Relaxed structures from a DFT study of CH2CHI adsorbed on Pt(111)

They can include metastable forms and reference structures, such as a clean host or a free molecule. Learned potentials proposed many of the starting structures, and made any amorphous part.

A slab (C2H3IPt76), relaxed in rev-vdW-DF2 with the first 38 atoms held:
82
Lattice="12.1874 0 0 -6.0937 10.5546 0 0 0 22.5" pbc="T T F"
Pt 0 0 6
Pt 4.811 0.555 6
Pt 9.622 1.111 6
Pt 2.245 1.667 6
Pt 7.056 2.222 6
Pt -0.321 2.777 6
Pt 4.49 3.333 6
Pt 9.301 3.889 6
Pt 1.924 4.444 6
Pt 6.735 5 6
Pt -0.641 5.555 6
Pt 4.169 6.111 6
Pt -3.207 6.666 6
Pt 1.604 7.222 6
Pt 6.414 7.777 6
Pt -0.962 8.333 6
Pt 3.849 8.888 6
Pt -3.528 9.444 6
Pt 1.283 9.999 6
Pt 3.207 0.37 8.283
Pt 8.018 0.926 8.283
Pt 0.641 1.481 8.283
Pt 5.452 2.037 8.283
Pt 10.263 2.592 8.283
Pt 2.886 3.148 8.283
Pt 7.697 3.703 8.283
Pt 0.321 4.259 8.283
Pt 5.132 4.814 8.283
Pt -2.245 5.37 8.283
Pt 2.566 5.925 8.283
Pt 7.377 6.481 8.283
Pt 0 7.036 8.283
Pt 4.811 7.592 8.283
Pt -2.566 8.147 8.283
Pt 2.245 8.703 8.283
Pt -5.132 9.258 8.283
Pt -0.321 9.814 8.283
Pt 4.49 10.369 8.283
Pt 6.415 0.734 10.53
Pt 11.222 1.288 10.524
Pt 3.848 1.847 10.54
Pt 8.659 2.403 10.538
Pt 1.277 2.961 10.532
Pt 6.092 3.518 10.531
Pt -1.286 4.075 10.538
Pt 3.534 4.627 10.531
Pt 8.341 5.184 10.531
Pt 0.963 5.741 10.537
Pt -1.602 6.854 10.53
Pt 3.212 7.405 10.538
Pt 0.644 8.519 10.534
Pt 2.896 10.18 10.533
Pt 1.608 0.175 10.551
Pt 5.795 6.323 10.6
Pt -4.184 7.966 10.61
Pt 5.473 9.041 10.606
Pt -1.941 9.62 10.557
Pt -0.029 0.062 12.799
Pt 4.842 0.574 12.83
Pt 9.615 1.119 12.84
Pt 2.246 1.702 12.82
Pt 7.064 2.211 12.833
Pt -0.324 2.796 12.834
Pt 4.489 3.333 12.835
Pt 9.31 3.875 12.838
Pt 1.914 4.449 12.831
Pt 6.749 4.94 12.809
Pt -0.627 5.549 12.838
Pt 4.121 6.083 12.815
Pt -3.162 6.627 12.812
Pt 1.599 7.225 12.836
Pt -0.932 8.32 12.831
Pt 3.797 8.908 12.833
Pt 1.276 10.009 12.838
Pt -3.485 9.467 12.889
Pt 6.358 7.751 13.101
C 6.38 6.951 15.14
C 6.435 8.363 15.108
H 7.277 6.359 15.334
H 5.429 6.472 15.39
H 5.607 9.008 15.408
I -3.876 9.365 15.5

A slab (C2H3IPt76), relaxed in rev-vdW-DF2 with the first 38 atoms held:
82
Lattice="12.1874 0 0 -6.0937 10.5546 0 0 0 22.5" pbc="T T F"
Pt 0 0 6
Pt 4.811 0.555 6
Pt 9.622 1.111 6
Pt 2.245 1.667 6
Pt 7.056 2.222 6
Pt -0.321 2.777 6
Pt 4.49 3.333 6
Pt 9.301 3.889 6
Pt 1.924 4.444 6
Pt 6.735 5 6
Pt -0.641 5.555 6
Pt 4.169 6.111 6
Pt -3.207 6.666 6
Pt 1.604 7.222 6
Pt 6.414 7.777 6
Pt -0.962 8.333 6
Pt 3.849 8.888 6
Pt -3.528 9.444 6
Pt 1.283 9.999 6
Pt 3.207 0.37 8.283
Pt 8.018 0.926 8.283
Pt 0.641 1.481 8.283
Pt 5.452 2.037 8.283
Pt 10.263 2.592 8.283
Pt 2.886 3.148 8.283
Pt 7.697 3.703 8.283
Pt 0.321 4.259 8.283
Pt 5.132 4.814 8.283
Pt -2.245 5.37 8.283
Pt 2.566 5.925 8.283
Pt 7.377 6.481 8.283
Pt 0 7.036 8.283
Pt 4.811 7.592 8.283
Pt -2.566 8.147 8.283
Pt 2.245 8.703 8.283
Pt -5.132 9.258 8.283
Pt -0.321 9.814 8.283
Pt 4.49 10.369 8.283
Pt 1.599 0.187 10.53
Pt 11.214 1.301 10.534
Pt 3.851 1.838 10.534
Pt 8.657 2.399 10.54
Pt 1.281 2.966 10.537
Pt 6.092 3.494 10.537
Pt 3.526 4.62 10.537
Pt 8.333 5.171 10.533
Pt 5.765 6.287 10.532
Pt -1.604 6.842 10.547
Pt -4.177 7.96 10.535
Pt 5.444 9.071 10.521
Pt 6.426 0.704 10.585
Pt -1.268 4.1 10.578
Pt 0.966 5.761 10.593
Pt 3.19 7.396 10.562
Pt 0.638 8.512 10.566
Pt -1.92 9.61 10.554
Pt 2.865 10.176 10.567
Pt 12.18 0.001 12.831
Pt 4.786 0.583 12.842
Pt 9.623 1.111 12.837
Pt 2.234 1.663 12.839
Pt 7.044 2.213 12.844
Pt -0.318 2.751 12.838
Pt 4.49 3.324 12.837
Pt 9.268 3.86 12.835
Pt 1.943 4.414 12.83
Pt 6.719 4.984 12.83
Pt 4.192 6.086 12.836
Pt -3.279 6.649 12.813
Pt 6.4 7.773 12.831
Pt -1.067 8.377 12.832
Pt 3.899 8.895 12.81
Pt -3.582 9.466 12.834
Pt -0.662 5.506 12.906
Pt 1.663 7.241 12.939
Pt 1.281 9.993 12.992
C 1.395 7.786 14.853
C 1.354 9.273 14.959
I -0.734 6.924 15.185
H 2.282 9.646 15.419
H 0.474 9.705 15.455
H 2.008 7.219 15.568

A slab (C2H3IPt76), relaxed in rev-vdW-DF2 with the first 38 atoms held:
82
Lattice="12.1874 0 0 -6.0937 10.5546 0 0 0 22.5" pbc="T T F"
Pt 0 0 6
Pt 4.811 0.555 6
Pt 9.622 1.111 6
Pt 2.245 1.667 6
Pt 7.056 2.222 6
Pt -0.321 2.777 6
Pt 4.49 3.333 6
Pt 9.301 3.889 6
Pt 1.924 4.444 6
Pt 6.735 5 6
Pt -0.641 5.555 6
Pt 4.169 6.111 6
Pt -3.207 6.666 6
Pt 1.604 7.222 6
Pt 6.414 7.777 6
Pt -0.962 8.333 6
Pt 3.849 8.888 6
Pt -3.528 9.444 6
Pt 1.283 9.999 6
Pt 3.207 0.37 8.283
Pt 8.018 0.926 8.283
Pt 0.641 1.481 8.283
Pt 5.452 2.037 8.283
Pt 10.263 2.592 8.283
Pt 2.886 3.148 8.283
Pt 7.697 3.703 8.283
Pt 0.321 4.259 8.283
Pt 5.132 4.814 8.283
Pt -2.245 5.37 8.283
Pt 2.566 5.925 8.283
Pt 7.377 6.481 8.283
Pt 0 7.036 8.283
Pt 4.811 7.592 8.283
Pt -2.566 8.147 8.283
Pt 2.245 8.703 8.283
Pt -5.132 9.258 8.283
Pt -0.321 9.814 8.283
Pt 4.49 10.369 8.283
Pt 1.61 0.2 10.549
Pt 6.417 0.737 10.537
Pt 11.235 1.291 10.532
Pt 8.663 2.403 10.534
Pt -1.275 4.067 10.537
Pt 8.342 5.171 10.534
Pt 5.781 6.285 10.529
Pt -1.595 6.843 10.528
Pt 3.208 7.399 10.529
Pt -4.167 7.953 10.53
Pt 0.638 8.508 10.529
Pt 5.457 9.066 10.537
Pt -1.925 9.622 10.541
Pt 2.887 10.178 10.536
Pt 3.855 1.845 10.55
Pt 1.306 2.986 10.621
Pt 6.074 3.512 10.562
Pt 3.517 4.615 10.597
Pt 0.985 5.71 10.598
Pt 4.858 0.494 12.839
Pt 9.621 1.095 12.836
Pt 2.241 1.543 12.842
Pt 7.104 2.2 12.84
Pt -0.376 2.744 12.819
Pt 9.296 3.884 12.842
Pt 6.768 5.006 12.84
Pt -0.7 5.568 12.832
Pt 4.22 6.153 12.793
Pt -3.208 6.654 12.834
Pt 1.596 7.293 12.812
Pt 6.433 7.774 12.837
Pt -0.96 8.315 12.841
Pt 3.857 8.893 12.834
Pt -3.522 9.381 12.834
Pt 1.298 10.005 12.839
Pt 6.072 10.528 12.838
Pt 4.573 3.328 12.87
Pt 1.849 4.505 13.061
I 3.45 2.362 15.144
C 1.858 3.872 15.054
C 2.177 5.241 15.108
H 3.208 5.579 15.24
H 0.926 3.429 15.411
H 1.403 5.949 15.42

A slab (C2H3IPt76), relaxed in rev-vdW-DF2 with the first 38 atoms held:
82
Lattice="12.1874 0 0 -6.0937 10.5546 0 0 0 22.5" pbc="T T F"
Pt 0 0 6
Pt 4.811 0.555 6
Pt 9.622 1.111 6
Pt 2.245 1.667 6
Pt 7.056 2.222 6
Pt -0.321 2.777 6
Pt 4.49 3.333 6
Pt 9.301 3.889 6
Pt 1.924 4.444 6
Pt 6.735 5 6
Pt -0.641 5.555 6
Pt 4.169 6.111 6
Pt -3.207 6.666 6
Pt 1.604 7.222 6
Pt 6.414 7.777 6
Pt -0.962 8.333 6
Pt 3.849 8.888 6
Pt -3.528 9.444 6
Pt 1.283 9.999 6
Pt 3.207 0.37 8.283
Pt 8.018 0.926 8.283
Pt 0.641 1.481 8.283
Pt 5.452 2.037 8.283
Pt 10.263 2.592 8.283
Pt 2.886 3.148 8.283
Pt 7.697 3.703 8.283
Pt 0.321 4.259 8.283
Pt 5.132 4.814 8.283
Pt -2.245 5.37 8.283
Pt 2.566 5.925 8.283
Pt 7.377 6.481 8.283
Pt 0 7.036 8.283
Pt 4.811 7.592 8.283
Pt -2.566 8.147 8.283
Pt 2.245 8.703 8.283
Pt -5.132 9.258 8.283
Pt -0.321 9.814 8.283
Pt 4.49 10.369 8.283
Pt 1.609 0.17 10.543
Pt 6.419 0.724 10.538
Pt 11.233 1.285 10.53
Pt 3.849 1.842 10.533
Pt 8.671 2.392 10.523
Pt 1.291 2.952 10.537
Pt 6.104 3.505 10.536
Pt 3.532 4.62 10.531
Pt 5.783 6.279 10.54
Pt 3.212 7.388 10.527
Pt -4.153 7.949 10.548
Pt 5.463 9.057 10.532
Pt -1.929 9.614 10.533
Pt 2.896 10.163 10.533
Pt -1.259 4.086 10.6
Pt 8.356 5.195 10.567
Pt 0.943 5.724 10.603
Pt -1.585 6.825 10.595
Pt 0.632 8.504 10.557
Pt 4.827 0.576 12.822
Pt 9.647 1.072 12.834
Pt 2.267 1.645 12.845
Pt 7.059 2.191 12.833
Pt -0.286 2.676 12.821
Pt 4.507 3.309 12.838
Pt 9.269 3.792 12.807
Pt 1.987 4.398 12.835
Pt 6.71 4.952 12.845
Pt 4.189 6.079 12.84
Pt 1.681 7.215 12.82
Pt 6.398 7.754 12.831
Pt -0.879 8.393 12.815
Pt 3.878 8.865 12.837
Pt 1.343 10.003 12.838
Pt 6.105 10.51 12.84
Pt -3.256 6.575 12.863
Pt -3.545 9.462 12.855
Pt -0.595 5.454 13.077
C -0.948 4.789 15.143
C -0.612 6.151 15.057
I -2.2 7.712 15.067
H -1.984 4.463 15.264
H 0.319 6.596 15.415
H -0.187 4.078 15.48
